Relaxed structures from a DFT study of these cases:
- tetrakis(dimethylamido)hafnium adsorbed on a full inhibitor layer of benzenethiol (bound by PhSH → C6H5S* + ½ H2; 5.4 per nm²) on bare Cu(111)
- the reaction [C6H5S]* + Hf(NMe2)4 → NMe2* + [C6H5S]Hf(NMe2)3 (Hf(NMe2)4 = tetrakis(dimethylamido)hafnium) at a full inhibitor layer of benzenethiol (bound by PhSH → C6H5S* + ½ H2; 5.4 per nm²) on bare Cu(111)
- tetrakis(dimethylamido)hafnium adsorbed on a full inhibitor layer of benzenethiol (bound by PhSH → C6H5S* + ½ H2; 5.4 per nm²), less one molecule per cell, on bare Cu(111)
- the reaction [C6H5S]* + Hf(NMe2)4 → NMe2* + [C6H5S]Hf(NMe2)3 (Hf(NMe2)4 = tetrakis(dimethylamido)hafnium) at a full inhibitor layer of benzenethiol (bound by PhSH → C6H5S* + ½ H2; 5.4 per nm²), less one molecule per cell, on bare Cu(111)
- the reaction Hf(NMe2)4 → C8H23HfN4* + H* (by C-H scission; Hf(NMe2)4 = tetrakis(dimethylamido)hafnium) at a full inhibitor layer of benzenethiol (bound by PhSH → C6H5S* + ½ H2; 5.4 per nm²), less one molecule per cell, on bare Cu(111)

They can include metastable forms and reference structures, such as a clean host or a free molecule. Learned potentials proposed many of the starting structures, and made any amorphous part.

A slab (C50Cu108H59HfN4S7), relaxed in r2SCAN+rVV10 with the first 54 atoms held:
229
Lattice="13.0813 0 0 -6.5407 11.3288 0 0 0 32.5" pbc="T T F"
Cu 2.907 0 6
Cu 7.267 0 6
Cu 11.628 0 6
Cu 0.727 1.259 6
Cu 5.087 1.259 6
Cu 9.448 1.259 6
Cu -1.454 2.518 6
Cu 2.907 2.518 6
Cu 7.267 2.518 6
Cu 0.727 3.776 6
Cu 5.087 3.776 6
Cu 9.448 3.776 6
Cu -1.454 5.035 6
Cu 2.907 5.035 6
Cu 7.267 5.035 6
Cu -3.634 6.294 6
Cu 0.727 6.294 6
Cu 5.087 6.294 6
Cu -1.454 7.553 6
Cu 2.907 7.553 6
Cu 7.267 7.553 6
Cu -3.634 8.811 6
Cu 0.727 8.811 6
Cu 5.087 8.811 6
Cu -5.814 10.07 6
Cu -1.453 10.07 6
Cu 2.907 10.07 6
Cu 1.454 0 8.056
Cu 5.814 0 8.056
Cu 10.174 0 8.056
Cu -0.727 1.259 8.056
Cu 3.634 1.259 8.056
Cu 7.994 1.259 8.056
Cu 1.454 2.518 8.056
Cu 5.814 2.518 8.056
Cu 10.174 2.518 8.056
Cu -0.727 3.776 8.056
Cu 3.634 3.776 8.056
Cu 7.994 3.776 8.056
Cu -2.907 5.035 8.056
Cu 1.454 5.035 8.056
Cu 5.814 5.035 8.056
Cu -0.727 6.294 8.056
Cu 3.634 6.294 8.056
Cu 7.994 6.294 8.056
Cu -2.907 7.553 8.056
Cu 1.454 7.553 8.056
Cu 5.814 7.553 8.056
Cu -5.087 8.811 8.056
Cu -0.727 8.811 8.056
Cu 3.634 8.811 8.056
Cu -2.907 10.07 8.056
Cu 1.454 10.07 8.056
Cu 5.814 10.07 8.056
Cu -4.375 10.068 10.032
Cu 2.198 1.242 10.114
Cu 10.888 1.239 10.087
Cu 6.538 1.265 10.143
Cu -0.02 2.512 10.117
Cu 4.354 2.518 10.089
Cu 8.722 2.491 10.123
Cu 10.886 3.736 10.123
Cu 2.183 3.754 10.117
Cu 6.555 3.775 10.091
Cu 0.004 5.012 10.076
Cu 4.352 5.033 10.124
Cu 8.712 5.035 10.127
Cu -2.198 6.28 10.101
Cu 2.17 6.273 10.129
Cu 6.514 6.312 10.119
Cu 8.688 7.517 10.122
Cu 4.347 7.55 10.101
Cu -2.2 8.776 10.089
Cu 2.172 8.779 10.106
Cu 6.568 8.786 10.121
Cu 4.363 10.039 10.107
Cu 0.005 10.055 10.075
Cu -2.189 11.326 10.101
Cu 2.183 11.307 10.126
Cu 6.54 11.313 10.072
Cu -0.036 7.541 10.156
Cu -3.734 8.833 12.015
Cu 7.223 0.015 12.13
Cu 0.732 1.228 12.079
Cu 5.111 3.779 12.085
Cu 9.492 3.784 12.148
Cu -1.445 5.003 12.067
Cu 7.195 5.162 12.096
Cu 0.669 6.277 12.134
Cu 5.192 8.798 12.121
Cu -1.467 10.041 12.053
Cu 3.006 9.998 12.127
Cu -5.808 10.101 12.121
Cu 5.129 11.3 12.091
Cu 5.079 1.237 12.156
Cu 9.468 1.181 12.18
Cu 2.887 2.44 12.193
Cu -1.417 2.456 12.21
Cu 7.277 2.508 12.188
Cu 0.699 3.713 12.152
Cu 2.925 4.957 12.186
Cu -3.627 6.29 12.181
Cu 5.05 6.275 12.159
Cu -1.489 7.542 12.246
Cu 2.865 7.491 12.18
Cu 0.695 8.763 12.156
Cu -3.646 11.268 12.203
H -4.388 10.084 13.295
S 7.942 3.955 13.855
S 1.53 9.989 13.854
S 4.318 2.229 14.044
S 1.467 4.73 13.985
S 4.402 7.454 13.956
S 10.52 1.888 14.104
S -2.914 7.368 14.144
Cu -2.908 9.637 14.143
H 5.274 10.519 14.209
H -0.985 10.906 14.305
H 0.64 1.91 14.497
H -1.663 4.745 14.552
H 0.515 7.357 14.7
H 5.416 4.828 14.758
H 7.018 1.426 14.926
C -1.672 11.059 15.137
C 5.001 10.852 15.21
C 4.288 1.011 15.308
C 10.933 0.761 15.396
C 0.885 2.398 15.437
C 1.364 3.71 15.439
C 1.329 9.21 15.436
C 7.811 3.331 15.512
C -1.864 5.198 15.519
C 4.426 6.577 15.513
C 4.996 5.311 15.632
C -2.433 6.468 15.599
C 0.779 7.937 15.578
C 7.29 2.062 15.76
H 5.682 9.047 16.101
H -1.18 9.19 16.091
C -1.708 10.129 16.186
C 5.248 10.021 16.288
H 8.636 5.11 16.376
H 2.126 10.923 16.441
H 7.615 7.555 16.523
H 0.312 0.721 16.625
C 3.781 1.358 16.556
C 0.695 1.733 16.641
H -1.146 3.511 16.607
C 8.216 4.135 16.578
H 2.093 5.317 16.647
C 3.876 7.191 16.643
H 3.417 8.164 16.555
H -5.109 9.761 16.642
C 1.678 9.949 16.565
C 10.583 1.156 16.696
H 3.398 2.357 16.71
C 1.692 4.315 16.653
C -1.579 4.498 16.682
H 10.09 2.108 16.846
C 0.548 7.432 16.849
H 5.429 3.671 16.929
C 5.009 4.666 16.861
C -2.696 7.026 16.851
H -3.131 8.014 16.906
H 0.111 6.449 16.954
C 7.121 1.629 17.07
H 6.676 0.66 17.254
C -2.278 10.478 17.413
C 3.786 0.441 17.6
C 7.348 7.425 17.575
C 4.903 10.413 17.578
H 6.273 7.251 17.656
C -5.146 9.718 17.728
C 10.842 0.324 17.776
C 1.439 9.436 17.833
C 0.96 2.361 17.854
C 1.479 3.65 17.854
C 8.09 3.672 17.88
C -1.85 5.048 17.931
C 3.914 6.549 17.875
C 4.475 5.28 17.989
C -2.411 6.317 18.01
H 7.866 6.547 17.955
C 0.862 8.179 17.981
C 7.523 2.428 18.136
H -2.257 9.76 18.222
H -4.996 10.636 18.284
N 7.701 8.609 18.364
H 5.061 9.73 18.404
H 3.401 0.751 18.568
H 8.445 4.291 18.697
H 3.466 7.04 18.734
H 1.707 10.03 18.702
H 10.543 0.642 18.77
H 0.771 1.839 18.788
H 1.719 4.155 18.784
H -1.623 4.482 18.829
H 4.461 4.751 18.936
H -2.637 6.767 18.974
H 0.672 7.77 18.968
H 7.4 2.077 19.156
H 6.349 5.346 19.933
H -1.632 8.568 20.148
H 12.458 0.26 20.302
H 7.981 5.916 20.255
H -2.849 9.838 20.309
Hf 7.811 8.503 20.536
H 5.438 9.91 20.537
C 6.974 5.826 20.693
C -2.404 8.972 20.818
H 4.42 6.61 20.975
C 6.007 10.735 20.986
N 6.459 7.135 21.077
N -3.418 7.982 21.141
H 1.645 0.984 21.165
H -2.115 6.317 21.174
N -5.686 10.355 21.194
H 7.069 5.155 21.558
C 5.143 7.061 21.668
H -1.905 9.351 21.721
C 1.622 0.09 21.804
C -2.852 6.832 21.809
H 4.788 8.058 21.932
H 5.512 10.992 21.933
H -3.892 11.101 21.983
H 9.451 6.116 22.075
H 5.15 6.452 22.582
H -2.335 7.127 22.732
H 1.189 0.389 22.768

A slab (C42Cu108H35S7), relaxed in r2SCAN+rVV10 with the first 54 atoms held:
192
Lattice="13.0813 0 0 -6.5407 11.3288 0 0 0 27.5" pbc="T T F"
Cu 2.907 0 6
Cu 7.267 0 6
Cu 11.628 0 6
Cu 0.727 1.259 6
Cu 5.087 1.259 6
Cu 9.448 1.259 6
Cu -1.454 2.518 6
Cu 2.907 2.518 6
Cu 7.267 2.518 6
Cu 0.727 3.776 6
Cu 5.087 3.776 6
Cu 9.448 3.776 6
Cu -1.454 5.035 6
Cu 2.907 5.035 6
Cu 7.267 5.035 6
Cu -3.634 6.294 6
Cu 0.727 6.294 6
Cu 5.087 6.294 6
Cu -1.454 7.553 6
Cu 2.907 7.553 6
Cu 7.267 7.553 6
Cu -3.634 8.811 6
Cu 0.727 8.811 6
Cu 5.087 8.811 6
Cu -5.814 10.07 6
Cu -1.453 10.07 6
Cu 2.907 10.07 6
Cu 1.454 0 8.055
Cu 5.814 0 8.055
Cu 10.174 0 8.055
Cu -0.727 1.259 8.055
Cu 3.634 1.259 8.055
Cu 7.994 1.259 8.055
Cu 1.454 2.518 8.055
Cu 5.814 2.518 8.055
Cu 10.174 2.518 8.055
Cu -0.727 3.776 8.055
Cu 3.634 3.776 8.055
Cu 7.994 3.776 8.055
Cu -2.907 5.035 8.055
Cu 1.454 5.035 8.055
Cu 5.814 5.035 8.055
Cu -0.727 6.294 8.055
Cu 3.634 6.294 8.055
Cu 7.994 6.294 8.055
Cu -2.907 7.553 8.055
Cu 1.454 7.553 8.055
Cu 5.814 7.553 8.055
Cu -5.087 8.811 8.055
Cu -0.727 8.811 8.055
Cu 3.634 8.811 8.055
Cu -2.907 10.07 8.055
Cu 1.454 10.07 8.055
Cu 5.814 10.07 8.055
Cu -4.378 10.073 10.048
Cu 4.357 0.004 10.087
Cu 10.886 1.24 10.1
Cu 2.188 1.256 10.109
Cu 6.532 1.26 10.148
Cu 0.001 2.512 10.113
Cu 4.348 2.513 10.093
Cu 8.714 2.489 10.111
Cu 10.889 3.743 10.114
Cu 2.188 3.761 10.119
Cu 6.55 3.77 10.089
Cu 0.004 5.017 10.078
Cu 4.36 5.038 10.113
Cu 8.71 5.022 10.13
Cu -2.203 6.279 10.097
Cu 2.166 6.279 10.126
Cu 6.532 6.301 10.129
Cu 8.688 7.514 10.095
Cu 4.352 7.56 10.097
Cu -2.199 8.773 10.077
Cu 2.17 8.788 10.113
Cu 6.564 8.786 10.121
Cu -0.015 10.049 10.08
Cu 4.369 10.051 10.136
Cu 2.167 11.294 10.11
Cu 6.517 11.317 10.091
Cu -0.039 7.533 10.157
Cu -3.756 8.824 11.996
Cu 0.751 1.236 12.109
Cu 9.395 1.196 12.132
Cu 5.11 3.774 12.083
Cu -1.451 5.014 12.073
Cu 7.202 5.099 12.123
Cu 5.079 6.282 12.132
Cu 0.656 8.756 12.149
Cu 5.225 8.835 12.144
Cu -1.517 10.042 12.068
Cu 2.985 10.013 12.149
Cu -5.787 10.116 12.116
Cu 0.655 11.318 12.136
Cu 5.071 1.232 12.164
Cu -1.392 2.527 12.16
Cu 2.887 2.451 12.21
Cu 7.266 2.492 12.188
Cu 0.724 3.734 12.157
Cu 9.523 3.744 12.158
Cu 2.963 4.977 12.162
Cu 0.649 6.295 12.159
Cu 9.423 6.266 12.152
Cu -1.518 7.535 12.235
Cu 2.86 7.511 12.162
Cu -3.653 11.277 12.178
Cu 5.134 11.319 12.189
S 10.876 1.254 13.906
S 8.011 3.861 13.864
S 1.481 4.928 13.902
S 4.44 7.542 13.859
S 1.461 9.94 13.854
S 4.322 2.257 14.033
S -3.071 7.442 14.047
Cu -3 9.71 14.08
H -1.053 10.905 14.426
H 0.501 2.262 14.695
H 5.22 4.849 14.669
H -1.655 4.95 14.684
H 0.19 7.486 14.849
H 5.937 10.303 14.799
H 7.029 1.314 14.871
C -1.824 11.073 15.177
C 4.162 1.04 15.303
C 4.57 6.743 15.446
C 11.215 0.565 15.509
C 7.771 3.224 15.51
C 1.328 4.095 15.467
C 1.271 9.239 15.478
C 0.79 2.815 15.584
C -2.031 5.39 15.605
C 4.971 5.416 15.557
C -2.751 6.582 15.574
C 7.25 1.949 15.72
C 0.581 8.048 15.692
C 5.501 10.781 15.671
H -1.488 9.187 16.172
C -2.009 10.134 16.209
H 8.449 5.044 16.424
H 2.328 10.873 16.378
C 3.539 1.397 16.489
H 10.007 2.052 16.494
H 2.192 5.765 16.502
H 3.885 8.492 16.486
C 10.646 1.187 16.625
H 3.2 2.414 16.62
C 8.082 4.042 16.595
C 1.74 4.789 16.604
C 4.228 7.473 16.584
C 1.783 9.957 16.557
H -3.841 8.037 16.714
C 0.641 2.254 16.845
H -1.249 3.835 16.844
C -1.802 4.764 16.823
C 5.032 4.822 16.809
C -3.252 7.13 16.757
H 0.267 1.246 16.935
H 5.316 3.779 16.885
C 5.756 10.297 16.949
C 7.015 1.511 17.018
C 0.375 7.608 16.994
H 6.398 9.432 17.067
H 6.576 0.534 17.177
H -0.177 6.693 17.16
C -2.728 10.485 17.356
C 3.353 0.454 17.501
C 4.328 6.879 17.836
C 10.898 0.685 17.894
C 7.89 3.575 17.887
C 1.554 4.229 17.862
C 1.579 9.503 17.852
C 0.994 2.964 17.988
C -2.266 5.324 18.008
C 4.734 5.554 17.953
C -2.997 6.507 17.972
C 7.347 2.313 18.105
C 0.866 8.33 18.076
H -2.856 9.759 18.15
C 5.181 10.903 18.063
H 2.843 0.755 18.408
H 8.139 4.218 18.723
H 1.863 4.79 18.737
H 4.067 7.457 18.716
H 1.978 10.077 18.682
H 10.447 1.173 18.752
H 4.8 5.084 18.928
H -3.385 6.942 18.887
H 0.851 2.519 18.966
H -2.069 4.827 18.951
H 7.166 1.96 19.114
H 0.694 7.975 19.086
H 5.375 10.513 19.055

A slab (C50Cu108H59HfN4S7), relaxed in r2SCAN+rVV10 with the first 54 atoms held:
229
Lattice="13.0813 0 0 -6.5407 11.3288 0 0 0 32.5" pbc="T T F"
Cu 2.907 0 6
Cu 7.267 0 6
Cu 11.628 0 6
Cu 0.727 1.259 6
Cu 5.087 1.259 6
Cu 9.448 1.259 6
Cu -1.454 2.518 6
Cu 2.907 2.518 6
Cu 7.267 2.518 6
Cu 0.727 3.776 6
Cu 5.087 3.776 6
Cu 9.448 3.776 6
Cu -1.454 5.035 6
Cu 2.907 5.035 6
Cu 7.267 5.035 6
Cu -3.634 6.294 6
Cu 0.727 6.294 6
Cu 5.087 6.294 6
Cu -1.454 7.553 6
Cu 2.907 7.553 6
Cu 7.267 7.553 6
Cu -3.634 8.811 6
Cu 0.727 8.811 6
Cu 5.087 8.811 6
Cu -5.814 10.07 6
Cu -1.453 10.07 6
Cu 2.907 10.07 6
Cu 1.454 0 8.056
Cu 5.814 0 8.056
Cu 10.174 0 8.056
Cu -0.727 1.259 8.056
Cu 3.634 1.259 8.056
Cu 7.994 1.259 8.056
Cu 1.454 2.518 8.056
Cu 5.814 2.518 8.056
Cu 10.174 2.518 8.056
Cu -0.727 3.776 8.056
Cu 3.634 3.776 8.056
Cu 7.994 3.776 8.056
Cu -2.907 5.035 8.056
Cu 1.454 5.035 8.056
Cu 5.814 5.035 8.056
Cu -0.727 6.294 8.056
Cu 3.634 6.294 8.056
Cu 7.994 6.294 8.056
Cu -2.907 7.553 8.056
Cu 1.454 7.553 8.056
Cu 5.814 7.553 8.056
Cu -5.087 8.811 8.056
Cu -0.727 8.811 8.056
Cu 3.634 8.811 8.056
Cu -2.907 10.07 8.056
Cu 1.454 10.07 8.056
Cu 5.814 10.07 8.056
Cu 2.174 1.247 10.096
Cu 10.899 1.234 10.111
Cu -0.006 2.512 10.124
Cu 4.349 2.503 10.082
Cu 8.724 2.504 10.116
Cu 2.167 3.751 10.109
Cu 6.55 3.76 10.087
Cu 10.903 3.752 10.096
Cu 0.002 5.024 10.083
Cu 4.349 5.03 10.083
Cu 8.708 5.044 10.12
Cu -2.204 6.295 10.086
Cu 2.145 6.286 10.117
Cu 6.522 6.276 10.131
Cu 4.343 7.544 10.097
Cu 8.71 7.561 10.068
Cu -2.213 8.801 10.091
Cu 2.165 8.8 10.113
Cu 6.526 8.8 10.093
Cu -4.357 10.042 10.086
Cu -0.009 10.054 10.083
Cu 4.35 10.061 10.114
Cu -2.183 11.32 10.1
Cu 2.156 11.32 10.13
Cu 6.543 11.282 10.12
Cu 6.523 1.253 10.153
Cu -0.007 7.545 10.158
Cu 0.745 1.209 12.112
Cu -1.424 2.56 12.147
Cu 5.088 3.773 12.053
Cu 9.501 3.821 12.112
Cu 2.919 5.01 12.084
Cu -1.491 5.081 12.073
Cu 2.835 7.526 12.137
Cu 7.23 7.513 12.094
Cu -1.491 7.57 12.108
Cu 5.121 8.829 12.131
Cu -1.506 10.047 12.066
Cu 2.932 10.048 12.13
Cu -3.647 11.293 12.084
Cu 5.04 1.227 12.196
Cu 9.42 1.237 12.161
Cu 2.853 2.489 12.175
Cu 7.249 2.47 12.165
Cu 0.699 3.752 12.183
Cu 7.246 5.042 12.178
Cu 5.081 6.221 12.169
Cu 0.652 6.296 12.228
Cu -3.642 6.387 12.151
Cu 0.67 8.802 12.197
Cu -5.718 10 12.192
Cu 0.646 11.327 12.181
Cu 5.18 11.255 12.172
S -4.237 8.407 13.394
S 4.316 7.499 13.849
S 10.978 1.174 13.864
S 7.882 3.73 13.923
S 4.215 2.375 14.001
S 1.168 4.974 14.038
S 1.312 10.079 13.996
H -1.781 4.531 14.268
H -0.211 7.64 14.624
H -1.447 11.072 14.837
H 6.45 8.817 15.042
C -4.63 8.032 15.085
C 3.643 1.275 15.24
H 6.727 1.447 15.313
C -1.324 4.516 15.257
C 0.053 4.687 15.396
H -2.725 7.105 15.401
C 4.263 0.047 15.464
C 7.19 3.533 15.542
H 4.395 5.098 15.451
C -0.07 8.211 15.539
C 0.588 9.441 15.488
C 10.966 0.82 15.597
C 3.953 7.202 15.557
H 6.29 11.078 15.61
C 7.226 8.377 15.659
H 2.061 2.61 15.838
H 9.113 1.847 15.879
C -3.654 7.412 15.867
H 3.469 9.261 15.945
C 2.547 1.661 16.037
C 6.739 2.289 15.996
H 7.513 5.593 16.032
C 4.102 5.922 16.093
C 12 0.107 16.208
H 9.887 4.203 16.239
C 9.902 1.292 16.365
C -2.126 4.325 16.373
C 7.204 4.627 16.407
C 3.572 8.27 16.372
C -2.766 10.509 16.445
H -2.375 9.499 16.489
H 1.307 11.107 16.632
C 0.611 4.67 16.679
C 0.773 10.167 16.667
H 1.672 4.855 16.795
H -0.99 6.744 16.789
C -0.504 7.708 16.757
C 2.063 0.82 17.011
C 6.995 8.122 17.005
C -3.874 7.196 17.221
C -3.889 10.88 17.229
C 6.345 2.146 17.32
C 3.878 5.723 17.449
H 6.025 8.352 17.429
H 1.187 1.107 17.579
C -1.568 4.299 17.649
C 5.407 11.197 17.575
C 9.864 1.056 17.731
H 6.006 1.17 17.667
C 6.822 4.467 17.729
C 3.349 8.054 17.725
C -0.196 4.481 17.792
H -3.107 6.711 17.814
C 7.993 7.558 17.795
H -4.444 10.112 17.762
H 4.008 4.728 17.859
C -0.302 8.416 17.935
C 0.329 9.659 17.88
H 6.205 10.63 18.044
C 6.399 3.228 18.193
C 10.885 0.337 18.344
H 9.029 1.44 18.309
C 3.503 6.782 18.27
H 6.83 5.322 18.391
H 3.059 8.889 18.351
H 2.263 3.045 18.529
H -2.201 4.14 18.516
Cu -2.293 10.949 18.515
H 0.252 4.508 18.779
H 7.806 7.355 18.843
H 0.556 10.209 18.788
H -0.607 7.978 18.877
H 6.109 3.124 19.231
H 0.001 2.115 19.274
H 3.33 6.619 19.328
H 10.858 0.143 19.411
H 3.663 2.726 19.544
C 2.585 2.939 19.57
H -4.554 9.503 19.824
H 6.779 0.481 20.064
H 2.451 3.913 20.066
N 1.866 1.885 20.259
C 0.431 2.092 20.282
H 5.551 1.685 20.448
H 6.901 9.226 20.444
N -1.738 11.039 20.361
H -0.417 9.371 20.497
H -2.132 8.973 20.643
C 5.88 0.668 20.66
C -5.122 9.276 20.738
H -0.055 1.289 20.84
H 0.178 3.046 20.767
C -1.374 9.715 20.898
H 8.269 8.269 21.055
Hf 2.892 0.421 21.157
H 6.153 0.616 21.721
N -4.873 10.27 21.762
H -1.273 9.754 21.99
H 2.718 3.271 22.541
H 6.408 9.987 22.827
N 3.391 1.323 22.89
C -5.586 10.008 22.99
C 3.2 2.689 23.326
H 7.776 9.037 23.423
H 4.156 3.17 23.578
H -2.435 10.797 23.592
H -5.371 10.786 23.724
C 4.024 0.513 23.912
H 5.035 0.869 24.158
H 2.567 2.737 24.225
H 3.441 0.517 24.845

A slab (C50Cu108H59HfN4S7), relaxed in r2SCAN+rVV10 with the first 54 atoms held:
229
Lattice="13.0813 0 0 -6.5407 11.3288 0 0 0 32.5" pbc="T T F"
Cu 2.907 0 6
Cu 7.267 0 6
Cu 11.628 0 6
Cu 0.727 1.259 6
Cu 5.087 1.259 6
Cu 9.448 1.259 6
Cu -1.454 2.518 6
Cu 2.907 2.518 6
Cu 7.267 2.518 6
Cu 0.727 3.776 6
Cu 5.087 3.776 6
Cu 9.448 3.776 6
Cu -1.454 5.035 6
Cu 2.907 5.035 6
Cu 7.267 5.035 6
Cu -3.634 6.294 6
Cu 0.727 6.294 6
Cu 5.087 6.294 6
Cu -1.454 7.553 6
Cu 2.907 7.553 6
Cu 7.267 7.553 6
Cu -3.634 8.811 6
Cu 0.727 8.811 6
Cu 5.087 8.811 6
Cu -5.814 10.07 6
Cu -1.453 10.07 6
Cu 2.907 10.07 6
Cu 1.454 0 8.056
Cu 5.814 0 8.056
Cu 10.174 0 8.056
Cu -0.727 1.259 8.056
Cu 3.634 1.259 8.056
Cu 7.994 1.259 8.056
Cu 1.454 2.518 8.056
Cu 5.814 2.518 8.056
Cu 10.174 2.518 8.056
Cu -0.727 3.776 8.056
Cu 3.634 3.776 8.056
Cu 7.994 3.776 8.056
Cu -2.907 5.035 8.056
Cu 1.454 5.035 8.056
Cu 5.814 5.035 8.056
Cu -0.727 6.294 8.056
Cu 3.634 6.294 8.056
Cu 7.994 6.294 8.056
Cu -2.907 7.553 8.056
Cu 1.454 7.553 8.056
Cu 5.814 7.553 8.056
Cu -5.087 8.811 8.056
Cu -0.727 8.811 8.056
Cu 3.634 8.811 8.056
Cu -2.907 10.07 8.056
Cu 1.454 10.07 8.056
Cu 5.814 10.07 8.056
Cu 0 5.024 10.039
Cu 2.16 1.237 10.088
Cu 6.516 1.252 10.12
Cu 10.924 1.254 10.109
Cu 0.008 2.482 10.115
Cu 4.329 2.502 10.106
Cu 8.701 2.516 10.095
Cu 2.163 3.736 10.099
Cu 6.533 3.761 10.134
Cu 10.882 3.756 10.098
Cu 4.36 5.015 10.116
Cu 8.715 5.018 10.102
Cu -2.172 6.304 10.084
Cu 2.183 6.292 10.092
Cu 6.534 6.271 10.105
Cu 8.714 7.54 10.105
Cu -0.007 7.565 10.14
Cu 4.356 7.553 10.108
Cu -2.174 8.797 10.115
Cu 2.175 8.814 10.116
Cu 6.521 8.791 10.096
Cu -4.358 10.044 10.099
Cu -0.011 10.053 10.109
Cu 4.369 10.084 10.145
Cu -6.53 11.321 10.062
Cu 2.183 11.322 10.084
Cu -2.206 11.314 10.153
Cu 9.507 1.254 12.091
Cu 2.746 2.467 12.144
Cu -1.431 2.555 12.145
Cu 0.688 3.803 12.083
Cu -1.465 5.033 12.059
Cu 2.857 4.995 12.108
Cu 5.011 6.216 12.148
Cu -3.596 6.27 12.097
Cu 0.721 6.278 12.105
Cu 2.889 7.496 12.14
Cu 7.347 7.531 12.124
Cu -3.658 8.781 12.145
Cu 7.242 10.007 12.08
Cu 0.736 11.319 12.099
Cu 11.735 0.091 12.181
Cu 5.042 1.239 12.185
Cu 7.277 2.404 12.167
Cu 5.108 3.775 12.16
Cu 9.507 3.769 12.187
Cu 7.277 5.074 12.17
Cu 0.714 8.824 12.211
Cu 5.035 8.878 12.163
Cu -1.43 10.111 12.17
Cu 2.939 10.142 12.174
Cu -3.737 11.322 12.166
Cu -1.425 7.486 12.269
S 0.723 0.509 13.379
S 5.891 7.474 13.77
S 4.286 2.54 13.899
S 8.024 3.76 13.88
S -2.197 8.859 13.914
Cu -0.111 4.999 13.97
S 2.243 9.022 13.982
H 5.924 0.232 14.643
H 9.339 0.532 14.596
H -2.443 4.639 14.833
H 5.272 10.399 14.933
H 2.864 4.871 15.093
H 0.001 7.324 15.082
C -5.85 11.278 15.07
H 1.964 6.376 15.306
H 1.659 2.733 15.378
H 8.264 7.368 15.432
H 2.653 0.717 15.491
C 4.857 1.909 15.47
C 8.701 3.99 15.511
N 0.786 4.655 15.526
C 6.122 7.165 15.497
C 2.451 9.939 15.505
C 2.718 11.308 15.529
C 5.628 0.75 15.551
C -1.792 8.391 15.586
C 6.109 10.631 15.583
C 10.009 4.43 15.697
C 2.046 5.346 15.665
H 4.019 6.932 15.81
C 1.773 0.238 15.899
H -0.049 2.757 15.866
C -0.652 7.65 15.884
C 0.904 3.286 15.957
C 7.395 7.202 16.06
C 4.993 6.943 16.28
H -3.533 9.377 16.359
H 6.868 3.373 16.453
C 4.467 2.578 16.633
H 3.871 3.48 16.572
C 7.883 3.717 16.606
C -2.643 8.816 16.604
C 9.44 0.627 16.744
H 2.366 5.363 16.72
H 2.169 8.167 16.689
C 2.364 9.231 16.706
C 6.002 0.258 16.794
H 9.667 1.686 16.751
C 6.075 10.274 16.924
H 0.053 10.681 16.851
H 1.229 3.232 17.012
C -2.582 4.605 16.983
H -1.56 4.947 17.109
C -0.367 7.34 17.208
C -4.823 11.237 17.248
H 5.21 9.749 17.311
H 0.496 6.725 17.438
C 7.523 7.031 17.43
C 5.136 6.768 17.65
C -5.936 10.579 17.758
H 2.565 0.145 17.883
C 4.853 2.079 17.872
C 8.381 3.897 17.889
H 8.512 7.051 17.871
C -2.336 8.521 17.924
C 2.518 9.892 17.918
C 2.785 11.256 17.941
C 5.62 0.921 17.955
C 9.684 4.347 18.082
C 6.402 6.818 18.226
C -1.196 7.784 18.232
H 11.992 1.321 18.316
H 4.258 6.601 18.264
H -0.58 2.993 18.583
H 7.737 3.692 18.737
H -3 8.865 18.71
H 4.537 2.606 18.766
H 2.437 9.329 18.843
H 7.113 10.292 18.803
H 9.456 0.445 18.884
H 5.927 0.53 18.918
C -0.995 2.109 19.074
H 10.065 4.503 19.084
H 6.513 6.689 19.297
H -0.96 7.542 19.262
H 11.075 2.365 19.419
S 2.127 4.577 19.39
H -2.732 10.961 20.124
N -0.158 1.692 20.182
H 4.811 5.008 20.343
H 5.629 11.048 20.331
H -4.45 10.887 20.541
C 2.786 5.652 20.644
H 5.124 1.61 20.831
Hf 1.492 2.635 20.818
C 12.339 0.612 20.949
C 4.161 5.675 20.897
C -3.477 11.248 20.881
N 3.037 1.354 21.071
H 0.891 6.527 21.137
C 1.956 6.541 21.334
H 11.367 0.904 21.376
C 4.313 1.864 21.528
H 4.291 2.956 21.612
H -0.089 0.326 21.781
C 4.69 6.563 21.828
H -3.222 10.72 21.812
H 5.758 6.567 22.012
H -0.992 3.689 22.128
C 2.492 7.427 22.259
H 4.585 1.46 22.515
C 3.86 7.442 22.512
N 1.036 3.435 22.619
H 1.834 8.11 22.785
C -0.297 3.897 22.945
H -0.306 4.982 23.13
H 4.275 8.136 23.233
H 2.966 3.342 23.451
C 1.967 3.712 23.691
H -0.685 3.409 23.852
H 2.047 4.793 23.876
H 1.653 3.233 24.631
